Relaxed point defects in ErOF (R-3m)

Each is one defect in a periodic cell, named by the atoms that it adds and removes. Nearby atoms may have rearranged, and its site needn't be the most stable one. Unless it was free, the lattice is the bulk crystal's, which may come from another functional.

Zr in place of one Er atom (Er21F22O22Zr, charge -3), loosely relaxed in r2SCAN:
66
Lattice="7.4895 -6.4861 0 -7.4895 -2.162 6.2072 -1.8724 -7.5671 -6.2072" pbc="T T T"
F 0.121 -8.721 -5.631
Er -1.93 -9.733 -4.471
Er 1.853 -9.725 -4.513
Er 3.849 -13.03 -4.321
O -1.725 -7.647 -4.292
O 3.677 -10.768 -3.982
O 1.885 -7.555 -3.954
O -0.017 -10.804 -3.941
O 1.867 -9.72 -2.286
O -0.036 -12.964 -2.25
O -5.699 -9.773 -2.229
O -1.791 -9.678 -2.233
O 5.623 -9.641 -2.221
O 0.012 -6.588 -2.236
Zr -2.066 -7.455 -2.014
O -3.922 -6.388 -1.955
Er -3.721 -10.693 -1.761
Er -0.092 -4.417 -1.757
Er 0.003 -10.786 -1.705
Er 3.776 -10.79 -1.746
Er -5.628 -7.606 -1.734
Er 1.859 -7.59 -1.708
Er 5.61 -7.524 -1.694
F -5.533 -11.905 -0.724
F -1.905 -11.836 -0.714
F -7.518 -8.649 -0.658
F 3.71 -8.646 -0.665
F 1.826 -5.421 -0.703
F -0.018 -2.152 -0.658
F 1.747 -11.798 -0.587
F -3.75 -8.665 -0.642
F 0.119 -8.712 -0.601
F -1.858 -5.422 -0.646
F -1.856 -13.967 0.615
F 5.556 -7.588 0.629
F 3.665 -4.302 0.639
F -3.741 -10.796 0.679
F -0.093 -10.816 0.734
F -5.609 -7.554 0.655
F -1.878 -7.586 0.663
F 1.892 -7.536 0.692
F -3.738 -4.328 0.664
F -0.01 -4.331 0.653
Er -3.74 -8.651 1.7
Er -0.025 -8.654 1.684
Er -7.506 -8.6 1.733
Er -5.604 -5.375 1.706
Er -1.883 -5.444 1.695
Er 1.859 -5.38 1.714
Er -1.894 -11.966 1.764
Er 3.797 -8.582 1.762
O 1.856 -9.717 2.239
O -0.005 -6.496 2.246
O -7.425 -6.444 2.247
O 3.667 -6.44 2.248
O -1.893 -3.323 2.236
O -1.897 -9.714 2.278
O -3.758 -6.487 2.261
O -1.866 -5.419 3.929
O -3.749 -8.629 3.964
O -0.01 -8.634 3.951
O -5.623 -5.411 3.971
Er -3.743 -6.465 4.515
Er -0.018 -6.466 4.501
Er -5.656 -3.27 4.504
F -1.873 -7.545 5.572

Zr in place of one Er atom (Er21F22O22Zr, charge -2, atomic moments summing to 0.8 μB), loosely relaxed in r2SCAN:
66
Lattice="7.4895 -6.4861 0 -7.4895 -2.162 6.2072 -1.8724 -7.5671 -6.2072" pbc="T T T"
F 0.09 -8.682 -5.566
Er 1.888 -9.736 -4.498
Er 3.797 -13.061 -4.368
Er -1.921 -9.69 -4.427
O -1.739 -7.56 -4.159
O 0.021 -10.797 -3.938
O 3.756 -10.794 -3.938
O 1.91 -7.562 -3.941
O 1.89 -9.71 -2.257
O 0.013 -6.505 -2.251
O 0.001 -12.974 -2.243
O -5.681 -9.777 -2.213
O -1.774 -9.762 -2.2
O 5.64 -9.69 -2.248
O -3.831 -6.361 -2.114
Zr -2.011 -7.571 -1.897
Er -3.717 -10.71 -1.758
Er 0.039 -10.81 -1.699
Er 3.764 -10.761 -1.695
Er -5.559 -7.606 -1.742
Er 1.856 -7.564 -1.698
Er 5.628 -7.541 -1.7
Er -0.02 -4.356 -1.705
F -5.566 -11.91 -0.682
F -1.864 -11.876 -0.664
F 0.05 -8.654 -0.651
F -7.491 -8.643 -0.653
F 3.745 -8.628 -0.655
F -1.856 -5.373 -0.661
F 1.874 -5.406 -0.673
F -0.001 -2.155 -0.652
F 1.83 -11.852 -0.616
F -3.733 -8.64 -0.626
F -1.867 -7.565 0.646
F 5.6 -7.577 0.637
F -1.851 -13.998 0.671
F -3.729 -10.797 0.675
F -0.015 -10.8 0.708
F -5.59 -7.553 0.675
F 1.884 -7.557 0.683
F -3.749 -4.317 0.684
F 0.02 -4.321 0.674
F 3.748 -4.32 0.678
Er -1.875 -11.9 1.718
Er -7.441 -8.623 1.717
Er -3.721 -8.639 1.717
Er 0.01 -8.638 1.689
Er -5.6 -5.381 1.722
Er -1.861 -5.436 1.699
Er 1.866 -5.375 1.727
Er 3.815 -8.6 1.773
O 3.676 -6.448 2.242
O -1.875 -3.325 2.23
O -1.867 -9.711 2.266
O 1.872 -9.72 2.263
O -7.468 -6.46 2.269
O -3.739 -6.479 2.273
O 0.008 -6.49 2.262
O -3.729 -8.633 3.966
O 0.002 -8.635 3.955
O -5.607 -5.412 3.971
O -1.85 -5.406 3.951
Er -3.715 -6.466 4.522
Er 0.009 -6.466 4.518
Er -5.638 -3.257 4.518
F -1.854 -7.558 5.567

Zr in place of one Er atom (Er21F22O22Zr, atomic moments summing to 0.8 μB), loosely relaxed in r2SCAN:
66
Lattice="7.4895 -6.4861 0 -7.4895 -2.162 6.2072 -1.8724 -7.5671 -6.2072" pbc="T T T"
F -0.005 -8.651 -5.533
Er 3.743 -12.97 -4.491
Er -1.881 -9.741 -4.509
Er 1.859 -9.724 -4.494
O -1.881 -7.601 -3.974
O -0.016 -10.807 -3.941
O 3.728 -10.818 -3.943
O 1.866 -7.56 -3.946
O -0.02 -12.963 -2.253
O -5.635 -9.73 -2.259
O 1.876 -9.736 -2.259
O 5.61 -9.71 -2.261
O -1.88 -9.629 -2.269
O -3.765 -6.543 -2.219
O 0.008 -6.544 -2.221
Zr -1.881 -7.459 -1.798
Er -3.747 -10.779 -1.706
Er -0.014 -10.778 -1.708
Er 3.755 -10.822 -1.715
Er -5.651 -7.58 -1.697
Er 1.893 -7.585 -1.703
Er 5.615 -7.555 -1.717
Er -0.021 -4.335 -1.717
F -5.622 -11.883 -0.677
F -1.886 -11.85 -0.696
F 1.869 -11.888 -0.684
F -7.508 -8.651 -0.661
F 3.742 -8.658 -0.674
F -3.765 -8.644 -0.675
F 0.006 -8.642 -0.673
F -1.878 -5.401 -0.67
F 1.86 -5.407 -0.684
F -0.006 -2.167 -0.68
F -1.88 -7.542 0.614
F -1.877 -14.037 0.67
F -3.755 -10.816 0.684
F -0.005 -10.823 0.673
F -5.636 -7.565 0.678
F 1.882 -7.559 0.681
F 5.607 -7.567 0.669
F -3.744 -4.324 0.677
F -0.008 -4.329 0.67
F 3.73 -4.322 0.675
Er -1.879 -11.894 1.718
Er -7.503 -8.645 1.718
Er -3.746 -8.642 1.693
Er -0.013 -8.642 1.689
Er 3.739 -8.643 1.713
Er -5.621 -5.403 1.709
Er -1.881 -5.405 1.718
Er 1.867 -5.402 1.716
O -1.877 -9.718 2.245
O 1.861 -9.727 2.25
O -7.489 -6.493 2.267
O -3.749 -6.485 2.256
O -0.011 -6.484 2.254
O 3.741 -6.477 2.268
O -1.874 -3.238 2.267
O -3.739 -8.644 3.946
O -0.007 -8.641 3.944
O -5.628 -5.408 3.947
O -1.88 -5.396 3.953
Er -3.752 -6.482 4.497
Er -0.013 -6.478 4.491
Er -5.632 -3.248 4.49
F -1.877 -7.558 5.547

Zr in place of one Er atom (Er49F50O50Zr, charge +1), relaxed in r2SCAN:
150
Lattice="-9.3618 -5.4051 6.2072 0 10.8101 6.2072 -9.3618 5.4051 -6.2072" pbc="T T T"
O -9.361 5.404 -3.914
O -13.107 3.241 -2.258
O -5.615 3.242 -2.258
O -9.36 9.73 -2.259
O -9.359 3.378 -2.236
O -11.116 6.418 -2.235
O -7.606 6.418 -2.236
Zr -9.361 5.403 -1.812
Er -14.985 2.157 -1.725
Er -11.254 2.16 -1.701
Er -7.468 2.16 -1.701
Er -3.736 2.157 -1.724
Er -13.115 5.387 -1.701
Er -5.605 5.387 -1.701
Er -11.222 8.665 -1.701
Er -7.497 8.665 -1.702
Er -9.36 11.899 -1.725
F -16.852 1.08 -0.677
F -13.106 1.087 -0.679
F -9.361 1.125 -0.705
F -5.615 1.087 -0.678
F -1.87 1.08 -0.676
F -14.972 4.32 -0.679
F -11.218 4.33 -0.697
F -7.501 4.332 -0.694
F -3.749 4.32 -0.678
F -13.066 7.544 -0.705
F -5.655 7.543 -0.706
F -9.361 7.553 -0.697
F -11.226 10.807 -0.678
F -7.494 10.807 -0.679
F -9.361 14.055 -0.677
F -9.361 5.406 0.565
F -14.983 2.158 0.67
F -11.238 2.168 0.665
F -7.483 2.168 0.666
F -3.738 2.158 0.671
F -13.1 5.396 0.665
F -5.619 5.397 0.666
F -11.224 8.648 0.666
F -7.496 8.648 0.666
F -9.361 11.897 0.671
Er -16.835 1.089 1.678
Er -13.105 1.084 1.715
Er -9.36 1.087 1.707
Er -5.616 1.084 1.715
Er -1.886 1.089 1.678
Er -14.974 4.322 1.715
Er -11.229 4.325 1.706
Er -7.49 4.325 1.706
Er -3.746 4.322 1.715
Er -13.099 7.563 1.707
Er -9.36 7.563 1.706
Er -5.621 7.563 1.707
Er -11.23 10.807 1.715
Er -7.49 10.807 1.715
Er -9.361 14.035 1.678
O -9.36 3.255 2.245
O -11.222 6.479 2.245
O -7.498 6.479 2.246
O -15.002 0.015 2.275
O -11.234 0.006 2.252
O -7.486 0.006 2.252
O -3.72 0.015 2.275
O -16.847 3.214 2.274
O -13.104 3.243 2.256
O -5.616 3.243 2.256
O -1.873 3.214 2.275
O -14.972 6.481 2.251
O -3.748 6.481 2.253
O -13.098 9.726 2.252
O -9.36 9.727 2.256
O -5.622 9.726 2.252
O -11.207 12.984 2.275
O -7.514 12.984 2.275
O -11.234 -2.163 3.94
O -7.488 -2.163 3.94
O -9.36 1.083 3.941
O -11.237 4.321 3.943
O -7.484 4.321 3.943
O -16.851 7.567 3.94
O -13.103 7.565 3.941
O -9.36 7.571 3.943
O -5.618 7.565 3.941
O -1.87 7.567 3.94
O -14.978 10.81 3.94
O -3.743 10.81 3.94
O -13.112 1.072 3.951
O -5.608 1.072 3.951
O -14.988 4.322 3.95
O -3.733 4.321 3.951
O -11.237 10.819 3.951
O -7.485 10.819 3.951
Er -9.361 -3.242 4.474
Er -11.229 -0.002 4.491
Er -7.491 -0.002 4.49
Er -13.107 3.241 4.492
Er -9.36 3.246 4.491
Er -5.613 3.241 4.493
Er -14.977 6.489 4.49
Er -11.23 6.484 4.491
Er -7.49 6.484 4.491
Er -3.744 6.489 4.491
Er -16.849 9.728 4.474
Er -13.109 9.726 4.49
Er -9.361 9.731 4.493
Er -5.613 9.726 4.491
Er -1.873 9.728 4.474
F -9.36 -1.089 5.532
F -11.235 2.156 5.528
F -7.484 2.156 5.528
F -13.112 5.404 5.527
F -9.36 5.405 5.525
F -5.609 5.404 5.528
F -14.985 8.652 5.532
F -11.236 8.653 5.528
F -7.485 8.653 5.528
F -3.737 8.651 5.532
F -9.361 -3.264 6.883
F -11.233 -0.02 6.884
F -7.487 -0.02 6.884
F -13.124 3.231 6.867
F -9.36 3.238 6.873
F -5.596 3.231 6.868
F -14.995 6.494 6.883
F -11.237 6.488 6.873
F -7.484 6.488 6.874
F -3.726 6.494 6.885
F -16.868 9.739 6.884
F -13.122 9.739 6.884
F -5.6 9.739 6.884
F -1.854 9.738 6.883
F -9.361 9.75 6.868
Er -9.36 -1.087 7.915
Er -11.236 2.157 7.907
Er -7.485 2.157 7.907
Er -13.11 5.404 7.907
Er -9.36 5.404 7.904
Er -5.61 5.404 7.907
Er -14.983 8.65 7.916
Er -11.235 8.652 7.907
Er -7.486 8.652 7.907
Er -3.739 8.65 7.916
O -11.237 4.32 8.45
O -7.483 4.32 8.45
O -9.36 7.572 8.45
O -9.36 1.072 8.456
O -13.113 7.571 8.456
O -5.608 7.571 8.456
O -9.361 5.405 10.145

Zr in place of one Er atom (Er49F50O50Zr, charge -1), relaxed in r2SCAN:
150
Lattice="-9.3618 -5.4051 6.2072 0 10.8101 6.2072 -9.3618 5.4051 -6.2072" pbc="T T T"
O -9.27 5.454 -4.002
O -5.595 3.234 -2.263
O -7.56 6.441 -2.267
O -9.355 9.748 -2.263
O -13.168 3.203 -2.233
O -9.25 3.229 -2.188
O -11.187 6.583 -2.188
Zr -9.552 5.291 -1.884
Er -11.232 2.23 -1.76
Er -13.042 5.366 -1.76
Er -14.997 2.148 -1.716
Er -7.442 2.137 -1.706
Er -3.732 2.158 -1.707
Er -5.66 5.395 -1.714
Er -7.516 8.611 -1.715
Er -11.228 8.695 -1.705
Er -9.355 11.899 -1.707
F -16.856 1.074 -0.677
F -13.104 1.068 -0.675
F -9.358 1.068 -0.679
F -5.599 1.067 -0.671
F -1.871 1.073 -0.671
F -14.985 4.327 -0.675
F -7.443 4.299 -0.659
F -3.746 4.324 -0.675
F -13.112 7.57 -0.679
F -9.357 7.614 -0.66
F -5.637 7.551 -0.692
F -11.234 10.827 -0.672
F -7.487 10.803 -0.677
F -9.365 14.053 -0.671
F -11.223 4.327 -0.631
F -9.376 5.393 0.612
F -7.496 2.145 0.675
F -14.963 2.167 0.668
F -11.233 2.164 0.668
F -3.745 2.165 0.672
F -13.101 5.399 0.669
F -5.605 5.417 0.678
F -11.248 8.645 0.675
F -7.47 8.647 0.677
F -9.356 11.884 0.671
Er -16.813 1.098 1.706
Er -13.099 1.077 1.706
Er -9.367 1.078 1.698
Er -5.635 1.089 1.717
Er -14.975 4.326 1.706
Er -11.229 4.323 1.715
Er -7.499 4.326 1.68
Er -3.74 4.312 1.712
Er -13.108 7.558 1.698
Er -9.361 7.551 1.68
Er -5.618 7.562 1.708
Er -11.233 10.784 1.716
Er -7.495 10.813 1.711
Er -1.877 1.004 1.754
Er -9.427 14.082 1.755
O -3.805 0.028 2.233
O -9.363 3.243 2.25
O -5.625 3.253 2.249
O -11.231 6.479 2.25
O -7.496 6.478 2.244
O -9.354 9.711 2.249
O -11.236 12.899 2.233
O -14.968 -0.005 2.258
O -11.234 -0.006 2.254
O -7.503 -0.01 2.256
O -16.847 3.248 2.257
O -13.103 3.241 2.256
O -1.873 3.238 2.262
O -14.98 6.482 2.254
O -3.742 6.488 2.257
O -13.118 9.716 2.255
O -5.61 9.725 2.257
O -7.491 12.967 2.261
O -11.233 -2.163 3.948
O -7.502 -2.164 3.95
O -13.113 1.077 3.948
O -9.367 1.082 3.942
O -5.618 1.076 3.948
O -14.982 4.315 3.948
O -7.495 4.32 3.94
O -16.848 7.563 3.947
O -13.105 7.556 3.942
O -9.365 7.558 3.94
O -5.625 7.558 3.942
O -1.872 7.567 3.946
O -14.983 10.795 3.949
O -11.236 10.805 3.948
O -3.742 10.804 3.946
O -11.236 4.319 3.951
O -3.758 4.337 3.951
O -7.482 10.786 3.95
Er -9.367 -3.247 4.502
Er -11.241 0.001 4.491
Er -7.482 -0.001 4.491
Er -13.115 3.234 4.488
Er -9.359 3.239 4.486
Er -5.616 3.23 4.486
Er -14.979 6.474 4.49
Er -11.233 6.484 4.486
Er -7.499 6.477 4.485
Er -3.751 6.49 4.498
Er -16.854 9.721 4.502
Er -13.101 9.73 4.49
Er -9.369 9.729 4.486
Er -5.613 9.715 4.498
Er -1.872 9.726 4.487
F -9.367 -1.073 5.527
F -11.235 2.159 5.532
F -7.495 2.161 5.531
F -13.106 5.4 5.531
F -9.364 5.399 5.53
F -5.63 5.402 5.53
F -14.972 8.634 5.527
F -11.235 8.638 5.531
F -7.495 8.632 5.531
F -3.746 8.643 5.532
F -1.873 9.724 6.845
F -9.361 -3.232 6.873
F -11.236 -0.002 6.878
F -7.493 0 6.88
F -13.117 3.233 6.869
F -9.363 3.241 6.874
F -5.623 3.237 6.877
F -14.978 6.479 6.877
F -11.234 6.48 6.874
F -7.498 6.477 6.876
F -3.755 6.477 6.877
F -16.839 9.719 6.873
F -13.105 9.72 6.88
F -9.367 9.72 6.877
F -5.626 9.719 6.877
Er -9.37 -1.093 7.918
Er -11.236 2.156 7.917
Er -7.492 2.159 7.916
Er -13.109 5.401 7.917
Er -9.361 5.402 7.917
Er -5.617 5.407 7.917
Er -14.99 8.641 7.918
Er -11.235 8.641 7.917
Er -7.484 8.641 7.917
Er -3.701 8.669 7.956
O -9.364 1.085 8.46
O -11.236 4.319 8.455
O -7.495 4.319 8.463
O -13.101 7.557 8.46
O -9.366 7.56 8.463
O -5.622 7.56 8.46
O -9.364 5.4 10.154

Zr in place of one Er atom (Er21F22O22Zr, charge +1), relaxed in HSE06:
66
Lattice="7.4895 -6.4861 0 -7.4895 -2.162 6.2072 -1.8724 -7.5671 -6.2072" pbc="T T T"
F -0.023 -8.641 -5.515
Er 3.728 -12.962 -4.523
Er -1.876 -9.741 -4.517
Er 1.861 -9.726 -4.479
O -0.028 -10.8 -3.918
O 3.732 -10.838 -3.926
O -1.879 -7.559 -3.905
O 1.848 -7.548 -3.927
O -0.004 -12.975 -2.252
O -5.624 -9.728 -2.258
O 1.879 -9.73 -2.253
O 5.617 -9.721 -2.269
O -1.869 -9.584 -2.229
O -3.621 -6.558 -2.229
O -0.127 -6.565 -2.236
Zr -1.874 -7.566 -1.816
Er -3.769 -10.812 -1.696
Er 0.018 -10.81 -1.698
Er 3.763 -10.797 -1.702
Er -5.624 -7.582 -1.703
Er 1.883 -7.58 -1.701
Er 5.617 -7.556 -1.727
Er -0.012 -4.314 -1.708
F -5.626 -11.88 -0.672
F 1.917 -11.906 -0.723
F -1.883 -11.836 -0.709
F -3.741 -8.653 -0.69
F 3.746 -8.654 -0.683
F -7.482 -8.646 -0.67
F 0.002 -8.646 -0.681
F -1.869 -5.406 -0.696
F 1.82 -5.432 -0.724
F -0.005 -2.173 -0.677
F -1.877 -7.562 0.572
F -1.875 -14.047 0.673
F -3.764 -10.823 0.708
F 0.019 -10.847 0.674
F -5.618 -7.566 0.677
F 1.898 -7.555 0.691
F 5.632 -7.56 0.689
F -3.727 -4.314 0.69
F 0.001 -4.316 0.682
F 3.712 -4.325 0.678
Er -1.874 -11.893 1.717
Er -7.479 -8.642 1.685
Er -3.743 -8.647 1.713
Er 0.004 -8.647 1.706
Er 3.75 -8.644 1.725
Er -5.611 -5.408 1.723
Er -1.873 -5.404 1.716
Er 1.867 -5.406 1.728
O -1.866 -9.721 2.243
O 1.874 -9.729 2.256
O -7.487 -6.517 2.28
O -3.734 -6.493 2.254
O -0.012 -6.489 2.252
O 3.767 -6.462 2.285
O -1.844 -3.232 2.29
O -3.744 -8.653 3.947
O -0.002 -8.643 3.949
O -5.623 -5.408 3.944
O -1.882 -5.403 3.953
Er -3.752 -6.487 4.486
Er -0.01 -6.483 4.484
Er -5.626 -3.247 4.484
F -1.885 -7.562 5.544

Zr in place of one Er atom (Er21F22O22Zr, atomic moments summing to 0.8 μB), relaxed in HSE06:
66
Lattice="7.4895 -6.4861 0 -7.4895 -2.162 6.2072 -1.8724 -7.5671 -6.2072" pbc="T T T"
F 0 -8.645 -5.527
Er 3.743 -12.969 -4.489
Er -1.879 -9.726 -4.496
Er 1.864 -9.725 -4.493
O -1.882 -7.579 -3.967
O -0.009 -10.806 -3.943
O 3.737 -10.82 -3.937
O 1.867 -7.558 -3.948
O -0.017 -12.968 -2.26
O -5.634 -9.729 -2.265
O -1.879 -9.666 -2.275
O 1.871 -9.734 -2.27
O 5.611 -9.717 -2.265
O -3.753 -6.526 -2.232
O -0.003 -6.528 -2.234
Zr -1.878 -7.497 -1.768
Er -3.747 -10.785 -1.715
Er -0.016 -10.788 -1.716
Er 3.746 -10.816 -1.719
Er -5.639 -7.572 -1.708
Er 1.881 -7.579 -1.713
Er 5.612 -7.557 -1.723
Er -0.015 -4.329 -1.718
F -5.625 -11.886 -0.686
F -1.886 -11.856 -0.698
F 1.867 -11.882 -0.688
F -3.779 -8.656 -0.671
F 0.023 -8.655 -0.668
F 3.732 -8.659 -0.685
F -7.5 -8.646 -0.671
F -1.878 -5.402 -0.688
F 1.864 -5.401 -0.691
F -0.004 -2.16 -0.686
F -1.883 -7.544 0.64
F -1.879 -14.033 0.673
F -3.752 -10.823 0.691
F -0.01 -10.829 0.686
F -5.633 -7.556 0.685
F 1.881 -7.557 0.687
F 5.601 -7.565 0.673
F -3.746 -4.326 0.685
F -0.011 -4.323 0.677
F 3.738 -4.317 0.68
Er -1.879 -11.894 1.721
Er -7.502 -8.646 1.72
Er -3.748 -8.643 1.705
Er -0.01 -8.644 1.701
Er 3.737 -8.643 1.718
Er -5.624 -5.405 1.715
Er -1.879 -5.4 1.721
Er 1.866 -5.4 1.719
O -1.878 -9.721 2.249
O 1.86 -9.729 2.255
O -7.496 -6.497 2.272
O -3.749 -6.484 2.261
O -0.011 -6.486 2.256
O 3.742 -6.474 2.266
O -1.877 -3.236 2.269
O -3.744 -8.644 3.944
O -0.008 -8.642 3.942
O -5.628 -5.405 3.941
O -1.879 -5.399 3.947
Er -3.751 -6.48 4.489
Er -0.012 -6.48 4.485
Er -5.629 -3.243 4.486
F -1.879 -7.559 5.534

Zr in place of one Er atom (Er21F22O22Zr, charge -1), relaxed in HSE06:
66
Lattice="7.4895 -6.4861 0 -7.4895 -2.162 6.2072 -1.8724 -7.5671 -6.2072" pbc="T T T"
F 0.018 -8.651 -5.524
Er 1.878 -9.735 -4.487
Er 3.752 -13.045 -4.439
Er -1.933 -9.688 -4.438
O -1.769 -7.504 -3.996
O 0.006 -10.794 -3.924
O 3.75 -10.813 -3.935
O 1.889 -7.558 -3.929
O 0.015 -12.984 -2.252
O 1.892 -9.713 -2.259
O 5.632 -9.706 -2.267
O -0.077 -6.534 -2.264
O -5.672 -9.766 -2.225
O -1.748 -9.736 -2.189
O -3.685 -6.378 -2.187
Zr -2.071 -7.686 -1.895
Er -3.731 -10.732 -1.76
Er -5.532 -7.606 -1.758
Er 0.065 -10.837 -1.696
Er 3.768 -10.748 -1.692
Er 1.828 -7.563 -1.698
Er 5.624 -7.55 -1.718
Er -0.023 -4.36 -1.702
F -5.6 -11.892 -0.672
F -1.86 -11.874 -0.677
F 1.896 -11.889 -0.67
F -7.471 -8.637 -0.666
F 3.754 -8.629 -0.665
F 1.844 -5.421 -0.698
F -1.866 -5.346 -0.651
F -0.013 -2.159 -0.661
F 0.057 -8.675 -0.637
F -3.722 -8.642 -0.623
F -1.883 -7.577 0.64
F -1.861 -14.032 0.678
F -3.737 -10.798 0.691
F 0.012 -10.835 0.706
F -5.58 -7.555 0.684
F 1.892 -7.555 0.699
F 5.621 -7.561 0.656
F -3.759 -4.307 0.704
F 0.021 -4.31 0.693
F 3.73 -4.318 0.679
Er -1.877 -11.899 1.714
Er -7.437 -8.621 1.707
Er 0.016 -8.64 1.704
Er -5.603 -5.388 1.739
Er -1.864 -5.431 1.706
Er 1.856 -5.376 1.733
Er -3.728 -8.642 1.75
Er 3.802 -8.61 1.776
O -1.866 -3.312 2.245
O -1.862 -9.721 2.265
O 1.873 -9.721 2.276
O -7.478 -6.484 2.278
O -3.737 -6.482 2.281
O 0.001 -6.492 2.266
O 3.697 -6.439 2.25
O -3.742 -8.639 3.966
O -0.002 -8.635 3.957
O -5.619 -5.412 3.964
O -1.859 -5.401 3.954
Er -3.724 -6.464 4.51
Er 0.011 -6.468 4.504
Er -5.641 -3.253 4.511
F -1.868 -7.562 5.552

Zr in place of one Er atom (Er21F22O22Zr, charge -2, atomic moments summing to 0.8 μB), loosely relaxed in HSE06:
66
Lattice="7.4895 -6.4861 0 -7.4895 -2.162 6.2072 -1.8724 -7.5671 -6.2072" pbc="T T T"
F 0.095 -8.68 -5.562
Er 1.886 -9.741 -4.49
Er 3.798 -13.068 -4.358
Er -1.926 -9.679 -4.415
O -1.73 -7.552 -4.154
O 0.018 -10.799 -3.936
O 3.761 -10.792 -3.929
O 1.907 -7.562 -3.937
O 0.003 -12.977 -2.251
O 1.888 -9.71 -2.266
O 5.641 -9.691 -2.253
O 0 -6.504 -2.261
O -5.681 -9.777 -2.222
O -1.771 -9.777 -2.209
O -3.836 -6.346 -2.129
Zr -2.035 -7.597 -1.906
Er -3.718 -10.704 -1.765
Er -5.547 -7.608 -1.755
Er 0.042 -10.815 -1.71
Er 3.761 -10.754 -1.703
Er 1.851 -7.565 -1.709
Er 5.628 -7.541 -1.71
Er -0.019 -4.354 -1.716
F -5.565 -11.911 -0.691
F -1.861 -11.876 -0.671
F 0.056 -8.657 -0.653
F -7.484 -8.64 -0.663
F 3.74 -8.628 -0.667
F -1.856 -5.382 -0.673
F 1.87 -5.407 -0.683
F 0.003 -2.151 -0.662
F 1.829 -11.846 -0.618
F -3.739 -8.646 -0.616
F 5.596 -7.577 0.637
F -1.852 -13.996 0.677
F -3.727 -10.799 0.69
F -0.019 -10.799 0.72
F -1.87 -7.568 0.664
F 1.883 -7.555 0.692
F -5.586 -7.548 0.687
F -3.744 -4.317 0.693
F 0.013 -4.322 0.68
F 3.747 -4.317 0.684
Er -1.874 -11.903 1.727
Er -7.44 -8.62 1.719
Er -3.726 -8.64 1.736
Er 0.017 -8.639 1.703
Er -5.6 -5.381 1.732
Er -1.859 -5.43 1.714
Er 1.867 -5.374 1.735
Er 3.82 -8.596 1.781
O 3.677 -6.446 2.246
O -1.874 -3.323 2.239
O -1.866 -9.71 2.272
O 1.876 -9.723 2.267
O -7.469 -6.462 2.275
O -3.736 -6.479 2.281
O 0.007 -6.492 2.265
O -1.847 -5.406 3.947
O -3.733 -8.631 3.965
O 0.003 -8.636 3.95
O -5.609 -5.412 3.964
Er -3.713 -6.462 4.515
Er 0.011 -6.465 4.509
Er -5.635 -3.256 4.509
F -1.852 -7.56 5.55

Zr in place of one Er atom (Er21F22O22Zr, charge -3), relaxed in HSE06:
66
Lattice="7.4895 -6.4861 0 -7.4895 -2.162 6.2072 -1.8724 -7.5671 -6.2072" pbc="T T T"
F 0.135 -8.729 -5.635
Er -1.932 -9.732 -4.465
Er 1.852 -9.726 -4.509
Er 3.852 -13.034 -4.31
O -1.718 -7.654 -4.299
O 3.679 -10.77 -3.974
O 1.885 -7.553 -3.95
O -0.019 -10.806 -3.937
O -0.031 -12.963 -2.254
O 1.866 -9.72 -2.299
O -5.693 -9.776 -2.242
O -1.794 -9.677 -2.244
O 5.626 -9.643 -2.23
O 0.008 -6.586 -2.247
Zr -2.071 -7.454 -2.025
O -3.936 -6.38 -1.957
Er 3.777 -10.787 -1.755
Er -3.718 -10.695 -1.768
Er -0.093 -4.417 -1.761
Er 0.006 -10.783 -1.713
Er -5.627 -7.612 -1.743
Er 1.856 -7.591 -1.718
Er 5.609 -7.523 -1.7
F -5.526 -11.909 -0.738
F -1.9 -11.835 -0.723
F -7.514 -8.652 -0.666
F -3.754 -8.668 -0.65
F 3.707 -8.648 -0.679
F -1.861 -5.416 -0.653
F 1.82 -5.425 -0.707
F -0.015 -2.146 -0.662
F 1.736 -11.775 -0.578
F 0.137 -8.723 -0.6
F -1.854 -13.963 0.62
F 5.548 -7.596 0.634
F 3.653 -4.295 0.639
F -3.738 -10.797 0.684
F -1.879 -7.587 0.684
F -5.61 -7.547 0.662
F 1.896 -7.535 0.701
F -3.734 -4.322 0.676
F -0.014 -4.333 0.661
F -0.106 -10.814 0.754
Er -3.742 -8.651 1.712
Er -0.024 -8.657 1.693
Er -7.508 -8.599 1.739
Er -5.606 -5.375 1.713
Er -1.881 -5.444 1.704
Er 1.862 -5.381 1.721
Er -1.895 -11.964 1.771
Er 3.794 -8.584 1.764
O 1.857 -9.719 2.246
O -1.892 -3.32 2.245
O -1.9 -9.712 2.291
O -3.757 -6.485 2.269
O -0.002 -6.496 2.252
O -7.429 -6.446 2.258
O 3.669 -6.442 2.257
O -0.008 -8.635 3.944
O -1.861 -5.421 3.923
O -3.755 -8.629 3.96
O -5.625 -5.411 3.965
Er -3.743 -6.465 4.509
Er -0.015 -6.466 4.494
Er -5.654 -3.271 4.498
F -1.87 -7.548 5.555
